Relaxed structures: P4/nmm CaHBr(001) on Fm-3m K2Pt(111)

5 cells of CaHBr(001) on 3 of K2Pt(111), with [110] along [10-1]; the film is strained by +1.4% and −2.4% in the plane and +0.9% along its normal. The learned potential PET-MAD placed the film on the substrate, for up to three pairs of terminations. DFT then relaxed up to 6 Å on each side of the interface, with the rest of the substrate held and the rest of the film rigid, and the same atoms of each slab alone.

The interface (30 Br, 30 Ca, 30 H, 36 K and 18 Pt atoms), relaxed in r2SCAN+rVV10:
144
Lattice="5.2999 0 0 -2.65 13.7696 0 0 0 61.44" pbc="T T F"
K 0.008 0.014 6.648
K 2.658 4.604 6.648
K 0.008 9.194 6.648
Pt 2.655 1.543 7.806
Pt 0.005 6.133 7.806
Pt 2.655 10.723 7.806
K 0.01 3.073 8.885
K 2.66 7.663 8.885
K 0.01 12.253 8.885
K 2.65 1.532 11.038
K 0 6.122 11.038
K 2.65 10.712 11.038
Pt 0 3.06 12.106
Pt 2.65 7.65 12.106
Pt 0 12.24 12.106
K 0 0 13.188
K 2.65 4.59 13.188
K 0 9.18 13.188
K 0 3.06 15.351
K 2.65 7.65 15.351
K 0 12.24 15.351
Pt 0 0 16.433
Pt 2.65 4.59 16.433
Pt 0 9.18 16.433
K 2.65 1.53 17.515
K 0 6.12 17.515
K 2.65 10.71 17.515
K 0 0 19.679
K 2.65 4.59 19.679
K 0 9.18 19.679
Pt 2.65 1.53 20.761
Pt 0 6.12 20.761
Pt 2.65 10.71 20.761
K 0 3.06 21.843
K 2.65 7.65 21.843
K 0 12.24 21.843
K 2.65 1.53 24.006
K 0 6.12 24.006
K 2.65 10.71 24.006
Pt 0 3.06 25.088
Pt 2.65 7.65 25.088
Pt 0 12.24 25.088
K 2.648 4.594 26.196
K 0.003 9.178 26.203
K -2.644 13.765 26.196
K 0.008 3.052 28.315
K 2.658 7.658 28.338
K 0.023 12.23 28.331
Pt 2.636 4.584 29.469
Pt 0.02 9.176 29.492
Pt -2.617 13.767 29.47
K 2.683 1.536 30.47
K -0.007 6.093 30.486
K 2.663 10.718 30.521
Br 1.334 1.251 33.594
Br 3.988 4.003 33.558
Br 1.32 6.763 33.586
Br -1.344 9.511 33.581
Br 1.321 12.264 33.56
Ca 1.33 4.004 34.928
Ca 1.314 9.515 34.937
Ca -1.328 12.262 34.937
Ca 3.98 1.253 34.95
Ca 3.97 6.756 34.952
H 0.005 2.628 36.23
H 2.654 2.63 36.229
H 0.001 5.38 36.229
H 2.648 5.38 36.228
H -0.006 8.136 36.23
H 2.641 8.134 36.231
H -0.005 10.89 36.229
H 2.643 10.891 36.229
H 0.002 13.64 36.228
H 2.651 13.641 36.228
Ca 1.326 1.251 37.524
Ca 3.976 4.004 37.523
Ca 1.322 6.757 37.527
Ca -1.331 9.513 37.522
Ca 1.323 12.264 37.526
Br 3.973 1.25 38.843
Br 1.323 4.004 38.843
Br 3.973 6.758 38.843
Br 1.323 9.511 38.843
Br -1.327 12.265 38.843
Br 1.327 1.249 41.534
Br 3.977 4.003 41.534
Br 1.327 6.757 41.534
Br -1.323 9.51 41.534
Br 1.327 12.264 41.534
Ca 3.976 1.248 42.864
Ca 1.326 4.002 42.864
Ca 3.976 6.756 42.864
Ca 1.326 9.51 42.864
Ca -1.324 12.264 42.864
H -0.002 2.627 44.164
H 2.65 2.623 44.164
H 0 5.377 44.164
H 2.648 5.381 44.164
H -0.002 8.135 44.164
H 2.65 8.131 44.164
H 0 10.885 44.164
H 2.648 10.889 44.164
H -0.002 13.643 44.164
H 2.65 13.639 44.164
Ca 1.323 1.25 45.464
Ca 3.973 4.004 45.464
Ca 1.323 6.758 45.464
Ca -1.327 9.512 45.464
Ca 1.323 12.266 45.464
Br 3.973 1.25 46.794
Br 1.323 4.004 46.794
Br 3.973 6.758 46.794
Br 1.323 9.511 46.794
Br -1.327 12.265 46.794
Br 1.327 1.249 49.484
Br 3.977 4.003 49.484
Br 1.327 6.757 49.484
Br -1.323 9.51 49.484
Br 1.327 12.264 49.484
Ca 3.972 1.25 50.801
Ca 1.322 4.004 50.801
Ca 3.972 6.758 50.801
Ca 1.322 9.512 50.801
Ca -1.328 12.266 50.801
H 0.001 2.628 52.099
H 2.646 2.625 52.1
H -0.004 5.379 52.1
H 2.651 5.382 52.099
H 0.001 8.136 52.099
H 2.646 8.133 52.1
H -0.004 10.887 52.1
H 2.651 10.889 52.099
H 0.001 13.643 52.099
H 2.646 13.641 52.1
Ca 1.326 1.252 53.392
Ca 3.976 4.006 53.392
Ca 1.326 6.76 53.392
Ca -1.324 9.514 53.392
Ca 1.326 12.267 53.392
Br 3.976 1.252 54.761
Br 1.326 4.006 54.761
Br 3.976 6.76 54.761
Br 1.326 9.514 54.761
Br -1.324 12.268 54.761

The strained slab of P4/nmm CaHBr(001) alone (30 Br, 30 Ca and 30 H atoms), relaxed in r2SCAN+rVV10:
90
Lattice="5.2999 0 0 -2.65 13.7696 0 0 0 34.56" pbc="T T F"
Br 1.323 1.249 6.681
Br 3.973 4.003 6.681
Br 1.323 6.757 6.681
Br -1.327 9.511 6.681
Br 1.323 12.265 6.681
Ca 3.973 1.25 8.048
Ca 1.323 4.004 8.048
Ca 3.973 6.758 8.048
Ca 1.323 9.512 8.048
Ca -1.327 12.266 8.048
H -0.003 2.625 9.342
H 2.649 2.624 9.342
H -0.001 5.378 9.342
H 2.647 5.379 9.342
H -0.003 8.133 9.342
H 2.649 8.132 9.342
H -0.001 10.886 9.342
H 2.647 10.886 9.342
H -0.003 13.64 9.342
H 2.649 13.64 9.342
Ca 1.324 1.248 10.641
Ca 3.974 4.002 10.641
Ca 1.324 6.756 10.641
Ca -1.326 9.51 10.641
Ca 1.324 12.264 10.641
Br 3.975 1.246 11.961
Br 1.325 4 11.961
Br 3.975 6.754 11.961
Br 1.325 9.508 11.961
Br -1.325 12.262 11.961
Br 1.329 1.245 14.651
Br 3.979 3.999 14.651
Br 1.329 6.753 14.651
Br -1.321 9.507 14.651
Br 1.329 12.261 14.651
Ca 3.978 1.244 15.981
Ca 1.328 3.998 15.981
Ca 3.978 6.752 15.981
Ca 1.328 9.506 15.981
Ca -1.322 12.26 15.981
H 0 2.623 17.282
H 2.652 2.619 17.282
H 0.002 5.373 17.282
H 2.65 5.377 17.282
H 0 8.131 17.282
H 2.652 8.127 17.282
H 0.002 10.881 17.282
H 2.65 10.885 17.282
H 0 13.639 17.282
H 2.652 13.635 17.282
Ca 1.325 1.246 18.581
Ca 3.975 4 18.581
Ca 1.325 6.754 18.581
Ca -1.325 9.508 18.581
Ca 1.325 12.262 18.581
Br 3.975 1.246 19.911
Br 1.325 4 19.911
Br 3.975 6.754 19.911
Br 1.325 9.508 19.911
Br -1.325 12.262 19.911
Br 1.329 1.245 22.601
Br 3.979 3.999 22.601
Br 1.329 6.753 22.601
Br -1.321 9.507 22.601
Br 1.329 12.261 22.601
Ca 3.974 1.246 23.918
Ca 1.324 4 23.918
Ca 3.974 6.754 23.918
Ca 1.324 9.508 23.918
Ca -1.326 12.262 23.918
H 0.003 2.624 25.216
H 2.647 2.621 25.217
H -0.003 5.375 25.217
H 2.653 5.378 25.216
H 0.003 8.132 25.216
H 2.647 8.129 25.217
H -0.003 10.883 25.217
H 2.653 10.886 25.216
H 0.003 13.64 25.216
H 2.647 13.637 25.217
Ca 1.328 1.248 26.509
Ca 3.978 4.002 26.509
Ca 1.328 6.756 26.509
Ca -1.322 9.51 26.509
Ca 1.328 12.264 26.509
Br 3.978 1.249 27.878
Br 1.328 4.002 27.878
Br 3.978 6.756 27.878
Br 1.328 9.51 27.878
Br -1.322 12.264 27.878
